Relaxed surfaces of Pd7Ca2Al (P4/mmm)

Miller indices refer to the conventional cell with roughly a = 4.1 Å, c = 19.6 Å. A slab's termination, or an adsorbate's site, needn't be the most stable one. Unless it was free, the lattice is the bulk crystal's, which may come from another functional.

A (001) slab (2 Al, 4 Ca and 14 Pd atoms), relaxed in r2SCAN with the first 8 atoms held:
20
Lattice="4.1085 0 0 0 4.1085 0 0 0 32.4631" pbc="T T F"
Pd 2.054 0 13.637
Pd 0 2.054 13.637
Ca 0 0 15.677
Pd 2.054 2.054 15.662
Pd 2.054 0 17.708
Pd 0 2.054 17.708
Ca 0 0 19.697
Pd 2.054 2.054 19.763
Ca 0 0 7.381
Pd 2.054 2.054 7.783
Pd 2.054 0 9.562
Pd 0 2.054 9.562
Ca 0 0 11.598
Pd 2.054 2.054 11.617
Pd 2.054 0 21.87
Pd 0 2.054 21.87
Al 0 0 23.438
Al 2.054 2.054 23.425
Pd 2.054 0 24.927
Pd 0 2.054 24.927

A (115) slab (10 Al, 20 Ca and 70 Pd atoms), relaxed in r2SCAN:
100
Lattice="5.8104 0 0 2.9052 24.3673 0 0 0 24.8534" pbc="T T F"
Ca 5.81 10.838 7.38
Ca 2.905 15.807 7.516
Ca 5.81 1.429 7.636
Pd 1.479 8.205 7.604
Pd 4.331 8.205 7.604
Ca 5.81 20.808 7.624
Al 2.905 6.198 7.742
Pd 2.905 10.808 7.716
Al 5.81 6.189 7.751
Pd 4.34 13.286 7.792
Pd 7.281 13.286 7.792
Pd 5.81 15.815 7.845
Pd 4.377 18.279 7.893
Pd 7.244 18.279 7.893
Pd 2.905 20.805 7.922
Pd 2.905 1.525 8.042
Pd 1.48 4.105 8.01
Pd 4.33 4.105 8.01
Pd 4.321 23.307 7.97
Pd 7.3 23.307 7.97
Pd 1.448 6.488 9.886
Pd 4.362 6.488 9.886
Pd 5.81 9.059 9.877
Ca 2.905 9.087 10.004
Pd 1.408 11.532 9.981
Pd 4.402 11.532 9.981
Al 2.905 4.397 10.1
Al 5.81 4.388 10.053
Pd 2.905 14.11 10.057
Ca 5.81 14.066 10.101
Pd 4.324 16.552 10.111
Pd 7.297 16.552 10.111
Ca 2.905 19.076 10.204
Pd 5.81 19.1 10.164
Pd 4.391 21.556 10.189
Pd 7.23 21.556 10.189
Ca 5.81 24.048 10.249
Pd 2.905 24.17 10.238
Pd 1.435 2.302 10.329
Pd 4.376 2.302 10.329
Pd 1.441 4.746 12.163
Pd 4.37 4.746 12.163
Pd 2.905 7.318 12.292
Ca 5.81 7.376 12.346
Pd 1.448 9.832 12.311
Pd 4.363 9.832 12.311
Al 2.905 2.659 12.427
Al 5.81 2.659 12.427
Ca 2.905 12.333 12.363
Pd 5.81 12.338 12.367
Pd 4.358 14.842 12.427
Pd 7.263 14.842 12.427
Pd 2.905 17.347 12.487
Ca 5.81 17.352 12.49
Pd 4.353 19.853 12.543
Pd 7.268 19.853 12.543
Ca 2.905 22.308 12.507
Pd 5.81 22.367 12.561
Pd 1.441 0.571 12.691
Pd 4.37 0.571 12.691
Pd 1.435 3.015 14.524
Pd 4.376 3.015 14.524
Pd 5.81 5.514 14.615
Ca 2.905 5.636 14.604
Ca 5.81 10.608 14.65
Pd 1.486 8.129 14.665
Pd 4.325 8.129 14.665
Pd 2.905 10.584 14.689
Pd 4.392 13.132 14.742
Pd 7.229 13.132 14.742
Al 2.905 0.92 14.754
Al 5.81 0.929 14.801
Ca 2.905 15.618 14.752
Pd 5.81 15.574 14.796
Ca 5.81 20.597 14.849
Pd 4.314 18.153 14.872
Pd 7.307 18.153 14.872
Pd 2.905 20.625 14.976
Pd 4.353 23.196 14.967
Pd 7.267 23.196 14.967
Pd 1.48 1.212 16.844
Pd 4.33 1.212 16.844
Pd 2.905 3.792 16.811
Pd 1.416 6.377 16.883
Pd 4.395 6.377 16.883
Pd 5.81 8.879 16.932
Pd 1.472 11.405 16.961
Pd 4.339 11.405 16.961
Pd 2.905 13.869 17.008
Pd 4.376 16.398 17.061
Pd 7.245 16.398 17.061
Pd 5.81 18.877 17.138
Al 2.905 23.495 17.102
Al 5.81 23.486 17.111
Ca 5.81 3.889 17.218
Ca 2.905 8.876 17.229
Pd 4.385 21.48 17.25
Pd 7.236 21.48 17.25
Ca 5.81 13.877 17.337
Ca 2.905 18.847 17.473

A (100) slab (6 Al, 12 Ca and 42 Pd atoms), relaxed in r2SCAN with the first 20 atoms held:
60
Lattice="4.1085 0 0 0 19.5644 0 0 0 25.2914" pbc="T T F"
Pd 2.054 0 11.619
Ca 0 2.041 11.619
Pd 2.054 4.072 11.619
Ca 0 6.06 11.619
Pd 2.054 8.248 11.619
Al 0 9.782 11.619
Pd 2.054 11.317 11.619
Ca 0 13.504 11.619
Pd 2.054 15.492 11.619
Ca 0 17.524 11.619
Pd 0 0 13.673
Pd 2.054 2.025 13.673
Pd 0 4.072 13.673
Pd 2.054 6.127 13.673
Pd 0 8.248 13.673
Al 2.054 9.782 13.673
Pd 0 11.317 13.673
Pd 2.054 13.438 13.673
Pd 0 15.492 13.673
Pd 2.054 17.539 13.673
Ca 0 6.124 7.326
Ca 0 13.441 7.326
Ca 0 2.049 7.383
Al 0 9.782 7.369
Ca 0 17.515 7.383
Pd 2.054 8.356 7.602
Pd 2.054 11.209 7.602
Pd 2.054 0 7.783
Pd 2.054 4.116 7.788
Pd 2.054 15.448 7.788
Pd 0 4.121 9.549
Pd 2.054 6.235 9.472
Pd 2.054 13.329 9.472
Pd 0 15.443 9.549
Pd 0 0 9.561
Pd 2.054 2.05 9.557
Pd 0 8.248 9.555
Al 2.054 9.782 9.619
Pd 0 11.316 9.555
Pd 2.054 17.514 9.557
Pd 2.054 0 15.655
Ca 0 2.035 15.71
Pd 2.054 4.067 15.699
Ca 0 6.062 15.746
Pd 2.054 8.242 15.723
Pd 2.054 11.322 15.723
Ca 0 13.502 15.746
Pd 2.054 15.497 15.699
Ca 0 17.529 15.71
Al 0 9.782 15.76
Pd 0 0 17.706
Pd 2.054 1.962 17.698
Pd 0 4.007 17.705
Pd 2.054 6.199 17.692
Pd 2.054 13.365 17.692
Pd 0 15.557 17.705
Pd 2.054 17.602 17.698
Pd 0 8.294 17.751
Al 2.054 9.782 17.843
Pd 0 11.27 17.751

A (112) slab (8 Al, 16 Ca and 56 Pd atoms), relaxed in r2SCAN:
80
Lattice="5.8104 0 0 0 20.4089 0 0 0 26.1598" pbc="T T F"
Ca 5.775 5.813 7.729
Pd 1.458 11.083 7.982
Pd 4.281 11.083 7.982
Pd 5.76 19.8 8.029
Pd 2.87 5.856 8.105
Ca 2.876 17.645 8.234
Pd 5.783 17.286 8.564
Pd 1.401 3.611 8.814
Pd 4.339 3.611 8.814
Al 2.87 9.256 8.799
Al 5.775 9.356 8.823
Ca 2.87 1.078 9.221
Pd 1.517 15.213 9.303
Pd 4.229 15.215 9.299
Pd 5.775 1.431 9.574
Pd 1.392 7.505 9.783
Pd 4.346 7.505 9.783
Pd 2.87 12.796 9.785
Ca 5.775 12.912 9.818
Pd 1.419 19.151 10.231
Pd 4.315 19.15 10.237
Pd 5.775 5.127 10.684
Pd 1.425 10.396 10.696
Pd 4.312 10.396 10.696
Ca 2.869 5.016 10.777
Pd 2.867 16.88 11.11
Ca 5.773 16.762 11.264
Pd 1.463 2.671 11.528
Pd 4.276 2.671 11.527
Al 2.869 8.519 11.654
Al 5.774 8.538 11.659
Pd 1.406 14.39 11.933
Pd 4.327 14.39 11.931
Pd 2.867 0.287 12.112
Ca 5.773 0.298 12.256
Pd 5.773 12.009 12.618
Pd 1.403 6.689 12.678
Pd 4.335 6.689 12.677
Ca 2.868 12.098 12.69
Pd 1.416 18.342 13.08
Pd 4.321 18.341 13.08
Ca 5.774 4.176 13.47
Pd 2.868 4.265 13.542
Pd 1.43 9.585 13.483
Pd 4.308 9.585 13.482
Ca 2.868 15.976 13.903
Pd 5.773 15.987 14.048
Pd 1.422 1.883 14.229
Pd 4.311 1.883 14.226
Al 2.869 7.736 14.501
Al 5.774 7.755 14.506
Pd 1.371 13.602 14.633
Pd 4.368 13.602 14.632
Ca 2.868 19.921 14.896
Pd 5.773 19.802 15.05
Ca 5.774 11.257 15.383
Pd 1.407 5.877 15.464
Pd 4.33 5.877 15.464
Pd 2.869 11.146 15.475
Pd 1.41 17.532 15.922
Pd 4.324 17.531 15.929
Ca 2.87 3.362 16.342
Pd 5.776 3.477 16.375
Pd 1.441 8.768 16.377
Pd 4.297 8.768 16.377
Pd 2.87 14.842 16.585
Pd 1.324 1.058 16.861
Pd 4.422 1.061 16.857
Ca 5.775 15.195 16.939
Al 2.869 6.917 17.336
Pd 1.433 12.662 17.346
Pd 4.306 12.662 17.345
Al 5.775 7.018 17.361
Pd 2.877 19.396 17.596
Ca 5.781 19.037 17.926
Pd 5.775 10.418 18.055
Pd 2.855 16.882 18.131
Pd 1.376 5.19 18.178
Pd 4.363 5.19 18.178
Ca 2.87 10.46 18.43
